Relaxed structures from a DFT study of Ga on Ge's site at the 30° Shockley partial in Ge (Fd-3m)

They can include metastable forms and reference structures, such as a clean host or a free molecule. Learned potentials proposed many of the starting structures, and made any amorphous part.

The defect in the dipole's cell (GaGe575, charge +1), relaxed in r2SCAN:
576
Lattice="21.4749 -19.7064 0.976 20.3655 19.7064 -0.8394 0 0 16.0607" pbc="T T T"
Ge 12.512 9.423 -0.339
Ge 28.773 10.253 -0.281
Ge 17.222 6.146 -0.165
Ge 26.497 6.96 -0.19
Ge 19.523 9.419 -0.153
Ge 26.472 9.412 -0.201
Ge 14.851 10.236 -0.219
Ge 21.843 10.234 -0.15
Ge 14.875 12.708 -0.196
Ge 21.945 2.861 -0.054
Ge 17.279 3.685 -0.095
Ge 24.249 3.684 -0.08
Ge 24.19 6.14 -0.138
Ge 19.545 6.958 -0.137
Ge 21.849 12.696 -0.12
Ge 17.213 13.52 -0.13
Ge 24.164 13.514 -0.148
Ge 17.273 15.984 -0.053
Ge 24.203 15.974 -0.079
Ge 19.613 16.812 -0.028
Ge 19.748 -0.415 0.087
Ge 15.199 0.405 0.073
Ge 22.048 0.403 0.064
Ge 12.933 -0.428 0.153
Ge 12.97 -2.9 0.287
Ge 26.897 -2.865 0.268
Ge 29.33 -6.951 0.426
Ge 10.747 -6.3 0.46
Ge 31.662 -6.093 0.526
Ge 10.739 -3.893 0.457
Ge 31.674 -3.598 0.465
Ge 8.409 -7.021 0.582
Ge 6.139 -2.893 0.698
Ge 34.032 -2.812 0.885
Ge 6.204 -0.407 0.873
Ge 3.946 0.431 0.975
Ge 41.297 -0.423 1.116
Ge 39.01 0.408 1.156
Ge 4.232 2.889 1.205
Ge 34.229 -0.357 1.326
Ge 6.6 3.69 1.28
Ge 6.649 6.157 1.369
Ge 34.573 3.778 1.493
Ge 34.584 6.212 1.556
Ge 8.997 6.941 1.58
Ge 11.346 10.27 1.64
Ge 32.273 2.987 1.731
Ge 13.71 6.137 1.745
Ge 29.964 7.007 1.674
Ge 29.945 9.447 1.696
Ge 9.598 -0.651 1.792
Ge 11.433 2.812 1.752
Ge 13.754 3.671 1.831
Ge 27.671 6.153 1.806
Ge 16.039 6.958 1.826
Ge 16.026 9.424 1.803
Ge 18.355 10.237 1.85
Ge 25.313 10.227 1.816
Ge 25.311 12.679 1.841
Ge 18.458 2.863 1.937
Ge 25.423 2.866 1.927
Ge 20.772 3.679 1.942
Ge 27.718 3.697 1.862
Ge 20.712 6.138 1.88
Ge 23.026 6.954 1.87
Ge 23.001 9.411 1.855
Ge 18.37 12.702 1.881
Ge 20.696 13.519 1.896
Ge 30.093 -0.391 2.027
Ge 25.559 0.408 2.019
Ge 20.75 15.98 1.974
Ge 23.072 16.808 1.952
Ge 16.286 -0.419 2.134
Ge 23.257 -0.416 2.061
Ge 11.747 0.385 2.134
Ge 18.587 0.407 2.092
Ge 18.762 -16.822 2.193
Ge 21.081 -15.988 2.174
Ge 21.072 -3.688 2.211
Ge 16.423 -2.877 2.227
Ge 23.386 -2.872 2.214
Ge 21.142 -13.527 2.254
Ge 16.527 -12.687 2.312
Ge 23.466 -12.708 2.267
Ge 16.529 -10.236 2.339
Ge 23.485 -10.245 2.3
Ge 18.84 -9.419 2.297
Ge 25.813 -9.432 2.346
Ge 18.817 -6.962 2.283
Ge 25.802 -6.967 2.325
Ge 14.174 -6.165 2.349
Ge 21.131 -6.147 2.271
Ge 14.128 -3.709 2.292
Ge 28.089 -3.681 2.321
Ge 28.13 -6.147 2.405
Ge 9.58 -3.007 2.431
Ge 30.408 -2.82 2.395
Ge 32.243 0.63 2.392
Ge 30.493 -10.279 2.51
Ge 11.898 -9.46 2.46
Ge 11.881 -7.021 2.48
Ge 32.843 -6.95 2.569
Ge 7.253 -6.216 2.608
Ge 7.275 -3.777 2.652
Ge 35.191 -6.164 2.779
Ge 7.577 0.379 2.799
Ge 35.233 -3.697 2.861
Ge 37.599 -2.89 2.937
Ge 2.835 -0.425 2.976
Ge 0.551 0.418 3.04
Ge 37.878 -0.428 3.16
Ge 35.606 0.389 3.266
Ge 7.8 2.826 3.27
Ge 35.693 2.878 3.453
Ge 10.175 6.082 3.623
Ge 33.431 7.018 3.578
Ge 10.171 3.585 3.685
Ge 31.108 3.882 3.697
Ge 31.095 6.29 3.698
Ge 12.51 6.938 3.725
Ge 12.513 9.423 3.677
Ge 28.789 10.237 3.733
Ge 26.508 6.966 3.821
Ge 26.478 9.419 3.813
Ge 14.85 10.239 3.8
Ge 14.87 12.712 3.827
Ge 14.948 2.855 3.883
Ge 28.876 2.889 3.87
Ge 17.272 3.678 3.923
Ge 24.257 3.682 3.932
Ge 17.216 6.14 3.851
Ge 24.201 6.14 3.875
Ge 19.539 6.955 3.879
Ge 19.522 9.417 3.86
Ge 21.842 10.235 3.864
Ge 21.856 12.697 3.893
Ge 17.208 13.521 3.891
Ge 24.175 13.515 3.864
Ge 24.225 15.976 3.931
Ge 28.905 0.417 4.005
Ge 21.952 2.863 3.959
Ge 17.261 15.985 3.975
Ge 19.599 16.809 3.994
Ge 19.796 -0.413 4.088
Ge 26.64 -0.415 4.083
Ge 15.074 0.401 4.122
Ge 22.096 0.406 4.065
Ge 22.22 -16.816 4.177
Ge 17.63 -15.988 4.225
Ge 24.558 -15.986 4.196
Ge 17.596 -3.694 4.234
Ge 24.563 -3.695 4.247
Ge 19.9 -2.87 4.207
Ge 12.766 -0.454 4.231
Ge 17.673 -13.528 4.301
Ge 24.622 -13.524 4.279
Ge 19.987 -12.705 4.269
Ge 26.961 -12.713 4.342
Ge 19.997 -10.244 4.302
Ge 22.316 -9.427 4.303
Ge 15.347 -6.97 4.345
Ge 22.297 -6.967 4.288
Ge 24.618 -6.155 4.316
Ge 17.654 -6.15 4.291
Ge 12.971 -2.902 4.309
Ge 26.879 -2.864 4.287
Ge 13.068 -10.258 4.44
Ge 26.989 -10.243 4.368
Ge 15.369 -9.422 4.355
Ge 29.337 -6.948 4.439
Ge 29.327 -9.432 4.489
Ge 10.7 -6.172 4.484
Ge 31.674 -6.094 4.537
Ge 10.681 -3.708 4.489
Ge 31.687 -3.599 4.471
Ge 8.405 -7.021 4.598
Ge 6.184 -2.923 4.704
Ge 6.403 -0.457 4.82
Ge 34.076 -2.853 4.871
Ge 4.101 0.41 4.94
Ge 32.307 0.635 4.951
Ge 41.221 -0.424 5.166
Ge 38.928 0.414 5.239
Ge 4.256 2.878 5.209
Ge 34.451 -0.422 5.265
Ge 6.616 3.682 5.276
Ge 6.658 6.152 5.374
Ge 34.589 3.773 5.482
Ge 32.292 2.99 5.612
Ge 34.593 6.211 5.558
Ge 9.003 6.94 5.59
Ge 29.955 7.018 5.742
Ge 29.943 9.455 5.739
Ge 11.346 10.271 5.655
Ge 11.402 2.794 5.782
Ge 13.699 6.124 5.765
Ge 27.662 6.158 5.829
Ge 16.032 6.948 5.842
Ge 16.025 9.415 5.817
Ge 25.312 10.224 5.831
Ge 30.261 -0.37 5.936
Ge 18.463 2.864 5.949
Ge 13.736 3.652 5.851
Ge 27.709 3.703 5.873
Ge 20.715 6.139 5.892
Ge 23.028 6.954 5.88
Ge 23 9.41 5.868
Ge 18.354 10.231 5.864
Ge 18.375 12.696 5.893
Ge 25.306 12.675 5.862
Ge 20.701 13.517 5.907
Ge 25.416 2.868 5.952
Ge 20.775 3.68 5.954
Ge 20.758 15.978 5.982
Ge 23.083 16.809 5.957
Ge 16.325 -0.42 6.1
Ge 23.224 -0.418 6.11
Ge 18.616 0.408 6.074
Ge 25.514 0.41 6.085
Ge 18.751 -16.819 6.224
Ge 21.075 -15.986 6.197
Ge 21.068 -3.69 6.229
Ge 16.428 -2.877 6.233
Ge 23.379 -2.874 6.233
Ge 21.135 -13.525 6.273
Ge 16.533 -12.687 6.321
Ge 23.461 -12.703 6.285
Ge 23.484 -10.24 6.316
Ge 18.84 -9.42 6.314
Ge 18.814 -6.964 6.303
Ge 25.809 -6.96 6.339
Ge 21.127 -6.149 6.29
Ge 14.134 -3.712 6.313
Ge 28.105 -3.663 6.33
Ge 11.575 0.359 6.256
Ge 16.529 -10.235 6.353
Ge 25.815 -9.426 6.363
Ge 11.885 -7.023 6.445
Ge 14.179 -6.168 6.357
Ge 28.141 -6.135 6.416
Ge 30.439 -2.806 6.399
Ge 30.495 -10.28 6.524
Ge 11.897 -9.46 6.45
Ge 32.837 -6.949 6.59
Ge 7.246 -6.222 6.63
Ge 9.548 -2.997 6.58
Ge 7.253 -3.785 6.701
Ge 35.181 -6.16 6.805
Ge 35.22 -3.688 6.901
Ge 2.898 -0.422 6.93
Ge 7.394 0.417 6.922
Ge 37.58 -2.886 6.968
Ge 0.608 0.418 7.006
Ge 37.739 -0.415 7.24
Ge 9.53 -0.645 7.254
Ge 7.764 2.849 7.304
Ge 35.434 0.447 7.365
Ge 35.654 2.914 7.485
Ge 10.166 6.086 7.643
Ge 33.436 7.009 7.589
Ge 10.153 3.592 7.707
Ge 31.161 3.705 7.697
Ge 31.139 6.166 7.703
Ge 12.504 6.938 7.741
Ge 12.513 9.422 7.691
Ge 26.496 6.962 7.841
Ge 26.471 9.413 7.83
Ge 14.852 10.232 7.811
Ge 28.772 10.254 7.751
Ge 14.878 12.702 7.836
Ge 14.963 2.854 7.895
Ge 28.873 2.892 7.877
Ge 17.279 3.685 7.936
Ge 17.223 6.145 7.866
Ge 24.189 6.141 7.893
Ge 19.545 6.957 7.893
Ge 19.523 9.418 7.876
Ge 21.843 10.234 7.88
Ge 21.85 12.695 7.911
Ge 17.216 13.517 7.899
Ge 24.165 13.514 7.882
Ge 29.07 0.443 7.956
Ge 21.944 2.861 7.977
Ge 24.248 3.685 7.951
Ge 17.276 15.981 7.984
Ge 24.203 15.973 7.951
Ge 19.615 16.809 8.003
Ge 19.747 -0.415 8.118
Ge 26.764 -0.411 8.062
Ge 15.199 0.405 8.104
Ge 22.046 0.404 8.096
Ge 22.234 -16.817 8.185
Ge 24.571 -15.989 8.199
Ge 19.892 -2.872 8.224
Ge 12.933 -0.428 8.184
Ge 17.613 -15.988 8.252
Ge 17.663 -13.526 8.32
Ge 24.628 -13.527 8.287
Ge 19.981 -12.706 8.288
Ge 19.997 -10.244 8.318
Ge 22.317 -9.426 8.32
Ge 22.302 -6.965 8.303
Ge 17.642 -6.15 8.309
Ge 24.625 -6.15 8.33
Ge 17.587 -3.692 8.252
Ge 24.57 -3.688 8.259
Ge 12.97 -2.899 8.318
Ge 26.893 -2.865 8.299
Ge 26.967 -12.722 8.352
Ge 26.989 -10.249 8.38
Ge 15.364 -9.43 8.372
Ge 15.335 -6.977 8.363
Ge 13.052 -10.248 8.453
Ge 29.326 -9.433 8.503
Ge 29.33 -6.949 8.456
Ge 10.746 -6.298 8.491
Ge 10.739 -3.892 8.488
Ge 31.669 -3.596 8.496
Ge 8.408 -7.02 8.613
Ge 31.665 -6.093 8.557
Ge 6.14 -2.893 8.728
Ge 34.04 -2.834 8.907
Ge 6.206 -0.407 8.901
Ge 3.949 0.431 9.002
Ge 41.292 -0.424 9.14
Ge 39.004 0.413 9.21
Ge 4.232 2.888 9.236
Ge 6.601 3.69 9.31
Ge 34.262 -0.387 9.379
Ge 6.648 6.157 9.399
Ge 34.569 3.762 9.541
Ge 34.586 6.203 9.581
Ge 8.997 6.941 9.61
Ge 29.961 7.011 9.709
Ge 29.944 9.45 9.728
Ge 11.346 10.268 9.669
Ge 9.598 -0.651 9.822
Ge 11.433 2.812 9.783
Ge 32.26 2.998 9.751
Ge 13.71 6.137 9.775
Ge 27.669 6.154 9.837
Ge 16.026 9.424 9.835
Ge 25.313 10.227 9.847
Ge 13.754 3.671 9.862
Ge 27.718 3.699 9.895
Ge 20.712 6.139 9.911
Ge 16.039 6.958 9.857
Ge 23.026 6.955 9.901
Ge 23.001 9.412 9.886
Ge 18.355 10.235 9.879
Ge 18.371 12.699 9.911
Ge 25.311 12.679 9.872
Ge 20.696 13.518 9.926
Ge 30.093 -0.397 10.048
Ge 18.458 2.863 9.968
Ge 25.422 2.866 9.958
Ge 20.772 3.68 9.973
Ge 20.75 15.979 10.006
Ge 23.072 16.808 9.981
Ge 23.255 -0.416 10.092
Ge 18.587 0.407 10.123
Ge 25.556 0.409 10.052
Ge 18.763 -16.82 10.235
Ge 21.084 -15.988 10.206
Ge 21.072 -3.689 10.241
Ge 23.385 -2.873 10.245
Ge 16.286 -0.418 10.165
Ge 11.748 0.385 10.164
Ge 21.14 -13.528 10.286
Ge 16.528 -12.692 10.345
Ge 23.465 -12.709 10.297
Ge 23.484 -10.246 10.33
Ge 18.839 -9.421 10.328
Ge 18.816 -6.964 10.313
Ge 21.13 -6.148 10.301
Ge 14.128 -3.709 10.323
Ge 28.087 -3.682 10.35
Ge 16.423 -2.876 10.257
Ge 16.528 -10.239 10.369
Ge 25.812 -9.433 10.376
Ge 25.802 -6.968 10.355
Ge 14.174 -6.165 10.379
Ge 28.13 -6.148 10.436
Ge 30.406 -2.825 10.43
Ge 32.24 0.642 10.384
Ge 30.493 -10.28 10.54
Ge 11.897 -9.458 10.49
Ge 11.881 -7.019 10.51
Ge 9.58 -3.007 10.462
Ge 32.841 -6.953 10.601
Ge 7.253 -6.216 10.64
Ge 7.275 -3.776 10.682
Ge 35.19 -6.169 10.806
Ge 7.577 0.379 10.829
Ge 35.235 -3.705 10.898
Ge 37.602 -2.894 10.974
Ge 2.836 -0.425 11.001
Ge 0.552 0.417 11.066
Ge 37.886 -0.434 11.212
Ge 35.614 0.377 11.322
Ge 7.8 2.826 11.3
Ge 35.693 2.869 11.501
Ge 33.433 7.014 11.605
Ge 10.171 3.586 11.715
Ge 31.113 3.877 11.735
Ge 10.175 6.082 11.654
Ge 31.098 6.286 11.727
Ge 12.513 9.423 11.708
Ge 12.509 6.938 11.755
Ge 26.478 9.419 11.844
Ge 14.849 10.242 11.83
Ge 28.79 10.237 11.766
Ge 14.948 2.855 11.914
Ge 28.879 2.888 11.899
Ge 17.216 6.141 11.882
Ge 24.201 6.14 11.906
Ge 19.539 6.955 11.909
Ge 26.508 6.966 11.854
Ge 19.522 9.418 11.891
Ge 21.842 10.235 11.895
Ge 14.867 12.715 11.86
Ge 21.856 12.697 11.924
Ge 17.208 13.516 11.919
Ge 24.175 13.515 11.895
Ge 28.915 0.416 12.033
Ge 21.953 2.863 11.99
Ge 17.271 3.678 11.954
Ge 24.257 3.682 11.964
Ge 17.262 15.977 12.012
Ge 24.224 15.976 11.962
Ge 19.598 16.809 12.024
Ge 19.796 -0.413 12.12
Ge 26.647 -0.415 12.111
Ge 22.096 0.406 12.097
Ge 22.219 -16.817 12.21
Ge 24.557 -15.987 12.226
Ge 19.9 -2.871 12.237
Ge 15.074 0.401 12.153
Ge 17.629 -15.993 12.267
Ge 17.672 -13.531 12.336
Ge 24.622 -13.525 12.309
Ge 19.986 -12.706 12.302
Ge 19.997 -10.244 12.333
Ge 22.316 -9.428 12.334
Ge 22.297 -6.967 12.319
Ge 17.654 -6.15 12.321
Ge 24.619 -6.155 12.346
Ge 17.596 -3.694 12.264
Ge 24.565 -3.695 12.277
Ge 12.971 -2.902 12.34
Ge 26.881 -2.865 12.318
Ge 12.765 -0.454 12.262
Ge 26.96 -12.715 12.372
Ge 26.987 -10.245 12.398
Ge 15.37 -9.423 12.385
Ge 15.347 -6.971 12.375
Ge 13.069 -10.261 12.466
Ge 29.325 -9.434 12.519
Ge 29.334 -6.953 12.47
Ge 10.7 -6.171 12.515
Ge 10.681 -3.708 12.52
Ge 31.687 -3.61 12.5
Ge 8.405 -7.021 12.63
Ge 31.669 -6.099 12.568
Ge 6.183 -2.923 12.734
Ge 6.401 -0.456 12.85
Ge 34.067 -2.852 12.889
Ge 32.335 0.617 12.948
Ge 4.099 0.409 12.969
Ge 41.231 -0.424 13.192
Ge 4.255 2.878 13.239
Ge 34.467 -0.448 13.321
Ge 38.943 0.401 13.295
Ge 6.615 3.681 13.306
Ge 6.658 6.151 13.404
Ge 34.602 3.776 13.535
Ge 32.309 2.971 13.637
Ge 34.594 6.211 13.585
Ge 9.002 6.94 13.62
Ge 11.345 10.272 13.686
Ge 11.402 2.794 13.813
Ge 13.699 6.125 13.795
Ge 29.96 7.011 13.775
Ge 16.023 9.418 13.848
Ge 29.945 9.45 13.769
Ge 13.736 3.653 13.882
Ge 27.713 3.701 13.903
Ge 20.715 6.139 13.923
Ge 27.665 6.156 13.859
Ge 16.031 6.95 13.873
Ge 23.028 6.954 13.911
Ge 23 9.41 13.899
Ge 18.354 10.232 13.895
Ge 25.312 10.224 13.862
Ge 18.374 12.697 13.924
Ge 25.305 12.675 13.893
Ge 20.7 13.518 13.938
Ge 30.281 -0.367 13.957
Ge 18.463 2.864 13.98
Ge 25.419 2.867 13.982
Ge 20.775 3.681 13.985
Ge 20.757 15.98 14.013
Ge 23.082 16.81 13.987
Ge 16.325 -0.42 14.13
Ge 23.229 -0.417 14.14
Ge 18.616 0.408 14.105
Ge 25.522 0.409 14.115
Ge 21.07 -15.987 14.229
Ge 18.748 -16.825 14.267
Ge 21.136 -13.525 14.305
Ge 23.461 -12.703 14.316
Ge 23.485 -10.239 14.346
Ge 18.841 -9.419 14.345
Ge 18.815 -6.962 14.333
Ge 21.128 -6.148 14.32
Ge 14.134 -3.713 14.343
Ge 21.069 -3.689 14.259
Ge 16.427 -2.877 14.263
Ge 23.381 -2.873 14.264
Ge 11.574 0.359 14.286
Ge 16.533 -12.686 14.355
Ge 16.53 -10.234 14.383
Ge 25.815 -9.426 14.393
Ge 25.81 -6.959 14.369
Ge 14.18 -6.168 14.387
Ge 28.142 -6.135 14.446
Ge 28.11 -3.663 14.361
Ge 30.444 -2.805 14.428
Ge 11.899 -9.463 14.478
Ge 11.886 -7.025 14.474
Ge 30.494 -10.28 14.555
Ge 32.838 -6.948 14.62
Ge 9.547 -2.997 14.611
Ge 7.246 -6.221 14.661
Ge 7.252 -3.784 14.732
Ge 35.179 -6.145 14.836
Ge 35.217 -3.672 14.933
Ge 37.587 -2.871 14.993
Ge 2.9 -0.422 14.961
Ge 0.61 0.416 15.038
Ge 7.392 0.417 14.953
Ge 9.528 -0.645 15.284
Ge 37.715 -0.405 15.266
Ge 7.764 2.849 15.334
Ga 35.423 0.453 15.403
Ge 35.663 2.891 15.527
Ge 33.439 7.009 15.619
Ge 10.153 3.593 15.738
Ge 31.172 3.686 15.728
Ge 10.166 6.086 15.673
Ge 31.147 6.152 15.733
Ge 12.504 6.939 15.771
Ge 14.963 2.854 15.925
Ge 28.878 2.89 15.907
Ge 29.084 0.442 15.982
Ge 26.774 -0.411 16.092
Ge 22.233 -16.817 16.215
Ge 24.57 -15.989 16.229
Ge 17.597 -15.972 16.283
Ge 24.628 -13.527 16.317
Ge 19.985 -12.698 16.319
Ge 20.002 -10.238 16.349
Ge 22.305 -6.961 16.333
Ge 17.643 -6.15 16.339
Ge 17.588 -3.692 16.282
Ge 24.573 -3.687 16.289
Ge 19.892 -2.872 16.254
Ge 17.672 -13.517 16.352
Ge 26.967 -12.722 16.382
Ge 26.989 -10.25 16.411
Ge 15.364 -9.43 16.402
Ge 22.32 -9.422 16.35
Ge 15.335 -6.977 16.393
Ge 24.627 -6.148 16.36
Ge 13.052 -10.249 16.483
Ge 29.325 -9.434 16.533
